Relaxed point defects in La2NdCuAl2O9 (P2/c)

Each is one defect in a periodic cell, named by the atoms that it adds and removes. Nearby atoms may have rearranged, and its site needn't be the most stable one. Unless it was free, the lattice is the bulk crystal's, which may come from another functional.

One O vacancy (Al32Cu16La32Nd16O143), relaxed in r2SCAN:
239
Lattice="0 -10.7949 0 -0.0898 5.3974 10.7193 -22.8301 0 0.0514" pbc="T T T"
O -13.491 -8.014 0.092
O -6.032 -7.982 0.131
O -17.209 -5.51 0.13
O -9.692 -5.479 0.115
O -13.493 -2.619 0.095
O -5.99 -2.592 0.14
O -17.181 -0.118 0.131
O -9.692 -0.082 0.113
O -21.172 -7.972 0.209
O -2.108 -5.576 0.193
O -21.043 -2.542 0.188
O -1.914 -0.163 0.25
La -18.959 -6.781 1.338
Nd -15.171 -6.738 1.341
La -0.011 -6.679 1.34
O -0.011 -4.203 1.34
La -0.011 -1.466 1.34
La -18.986 -1.317 1.348
Nd -15.183 -1.343 1.344
O -15.165 -9.716 1.356
O -7.687 -9.716 1.377
Cu -20.982 -9.445 1.36
Al -17.009 -9.442 1.354
Al -13.316 -9.444 1.356
Al -9.537 -9.444 1.375
Al -5.843 -9.442 1.377
Cu -1.871 -9.445 1.371
O -18.842 -9.202 1.355
O -11.426 -9.209 1.365
O -4.011 -9.202 1.375
La -3.894 -6.781 1.393
La -11.426 -6.737 1.365
Nd -7.682 -6.738 1.39
O -15.18 -4.315 1.362
O -7.673 -4.315 1.37
Cu -20.876 -4.053 1.372
Al -17.031 -4.054 1.354
Al -5.822 -4.054 1.377
Cu -1.977 -4.053 1.359
Al -13.319 -4.046 1.358
Al -9.534 -4.046 1.373
O -18.916 -3.776 1.356
O -11.426 -3.813 1.365
O -3.936 -3.776 1.374
La -11.426 -1.341 1.365
Nd -7.669 -1.343 1.387
La -3.867 -1.317 1.383
O -1.681 -7.972 2.522
O -20.745 -5.576 2.538
O -1.811 -2.542 2.543
O -20.938 -0.164 2.481
O -16.821 -7.982 2.6
O -9.362 -8.014 2.64
O -13.16 -5.479 2.616
O -5.643 -5.51 2.602
O -16.864 -2.593 2.591
O -9.36 -2.619 2.636
O -13.16 -0.082 2.618
O -5.67 -0.118 2.6
O -21.24 -8.309 2.838
O -13.517 -8.169 2.776
O -6.046 -8.19 2.825
O -17.237 -5.284 2.808
O -9.715 -5.311 2.796
O -13.513 -2.776 2.776
O -6.007 -2.805 2.821
O -17.19 0.117 2.815
O -9.719 0.085 2.798
O -2.123 -5.245 2.859
O -21.083 -2.876 2.881
O -1.997 0.201 2.856
O -18.953 -7.042 3.994
O -11.449 -6.982 4.049
O -3.951 -7.03 4.025
Cu -20.933 -6.764 4.035
Cu -1.974 -6.759 4.035
Al -17.051 -6.742 4.03
Al -13.343 -6.741 4.041
La -11.448 -4.052 4.046
La -18.993 -4.034 4.012
Nd -15.205 -4.043 4.026
La -0.04 -4.035 4.045
O -11.448 -1.58 4.05
O -3.951 -1.556 4.026
O -18.95 -1.547 3.972
Cu -20.933 -1.348 4.04
Al -17.049 -1.338 4.029
Al -13.34 -1.348 4.039
Cu -1.973 -1.349 4.039
La -18.989 1.334 4.001
Nd -15.2 1.344 4.021
La -11.449 1.346 4.048
La -3.899 1.329 4.042
Al -9.556 -6.742 4.057
Al -5.848 -6.742 4.055
O -15.2 -6.457 4.059
O -7.698 -6.461 4.063
O -0.038 -6.494 4.06
Nd -7.694 -4.045 4.066
La -3.902 -4.036 4.057
Al -9.557 -1.348 4.055
Al -5.847 -1.34 4.053
O -0.039 -1.188 4.062
O -15.198 -1.09 4.053
O -7.699 -1.088 4.053
Nd -7.698 1.341 4.066
La -0.046 1.335 4.119
O -20.743 -5.246 5.222
O -1.849 -2.87 5.222
O -20.775 0.16 5.216
O -1.82 2.543 5.236
O -13.172 -5.31 5.297
O -5.648 -5.289 5.281
O -16.92 -2.805 5.264
O -9.383 -2.777 5.316
O -13.187 0.087 5.296
O -5.678 0.115 5.278
O -16.888 2.591 5.27
O -9.373 2.621 5.318
O -13.545 -8.016 5.457
O -6.032 -7.99 5.504
O -2.174 -5.559 5.542
O -17.276 -5.519 5.485
O -9.743 -5.48 5.478
O -13.535 -2.621 5.456
O -6.014 -2.594 5.496
O -2.133 -0.161 5.541
O -17.251 -0.116 5.487
O -9.728 -0.082 5.477
O -21.122 -7.939 5.55
O -21.072 -2.54 5.553
La -3.931 -6.754 6.742
La -0.069 -6.764 6.695
La -19.029 -6.749 6.698
Nd -15.233 -6.745 6.703
La -11.474 -6.738 6.726
Nd -7.719 -6.743 6.745
O -15.23 -4.318 6.699
O -7.713 -4.319 6.719
O -0.056 -4.263 6.682
Cu -20.921 -4.054 6.721
Al -17.081 -4.06 6.715
Al -5.862 -4.058 6.738
Cu -2.021 -4.052 6.721
Al -13.365 -4.048 6.715
Al -9.578 -4.048 6.733
O -18.963 -3.808 6.733
O -11.471 -3.81 6.733
La -19.011 -1.357 6.708
Nd -15.223 -1.345 6.706
La -11.468 -1.341 6.725
Nd -7.71 -1.348 6.748
O -15.229 1.079 6.733
O -0.056 1.135 6.718
Cu -20.921 1.345 6.729
Al -17.08 1.339 6.712
Al -13.365 1.349 6.717
Al -9.578 1.349 6.736
Al -5.862 1.338 6.736
Cu -2.022 1.344 6.73
O -18.964 1.6 6.69
O -11.472 1.587 6.717
O -3.979 1.59 6.716
O -3.979 -3.797 6.759
La -22.873 -1.366 6.755
La -3.913 -1.352 6.752
O -7.712 1.079 6.752
O -20.809 -5.559 7.909
O -16.911 -2.592 7.947
O -1.821 -2.542 7.9
O -20.768 -0.162 7.908
O -1.872 2.857 7.898
O -13.213 -5.479 7.974
O -5.691 -5.514 7.963
O -9.398 -2.619 7.993
O -13.199 -0.083 7.972
O -5.666 -0.122 7.966
O -16.929 2.803 7.954
O -9.408 2.777 7.994
O -13.569 -2.776 8.132
O -13.559 2.62 8.134
O -17.265 -5.282 8.172
O -9.757 -5.311 8.154
O -2.168 -5.237 8.235
O -21.122 -2.854 8.214
O -6.054 -2.806 8.18
O -17.295 0.109 8.169
O -9.771 0.087 8.153
O -2.2 0.151 8.228
O -21.093 2.527 8.229
O -6.022 2.592 8.186
La -22.896 -4.063 9.331
La -19.044 -4.068 9.409
Nd -15.245 -4.056 9.385
La -11.493 -4.052 9.403
Nd -7.742 -4.053 9.429
La -3.954 -4.063 9.449
O -18.992 -1.633 9.426
O -11.494 -1.584 9.403
Cu -20.969 -1.361 9.415
Cu -2.009 -1.367 9.415
Al -17.094 -1.344 9.395
Al -13.386 -1.345 9.393
Al -9.599 -1.343 9.41
Al -5.892 -1.345 9.42
O -22.904 -1.097 9.39
O -15.244 -1.063 9.387
O -7.742 -1.06 9.39
La -11.495 1.345 9.404
La -22.902 1.363 9.405
La -19.041 1.361 9.394
Nd -15.249 1.352 9.384
Nd -7.738 1.355 9.425
La -3.949 1.364 9.438
O -18.992 3.842 9.425
O -11.494 3.817 9.402
Cu -20.969 4.048 9.412
Al -13.386 4.05 9.395
Al -9.603 4.05 9.411
Cu -2.01 4.049 9.411
Al -17.096 4.058 9.397
Al -5.893 4.06 9.422
O -22.904 4.209 9.387
O -15.244 4.309 9.396
O -7.745 4.307 9.396
O -3.989 -1.645 9.458
O -3.992 3.85 9.48
O -5.753 -5.28 10.636
O -20.946 -5.196 10.595
O -1.702 -2.911 10.612
O -16.895 -2.792 10.626
O -5.707 0.113 10.642
O -20.82 0.152 10.592
O -1.859 2.522 10.569
O -16.935 2.592 10.63
O -13.225 -5.312 10.653
O -9.425 -2.771 10.675
O -13.228 0.086 10.655
O -9.428 2.622 10.674
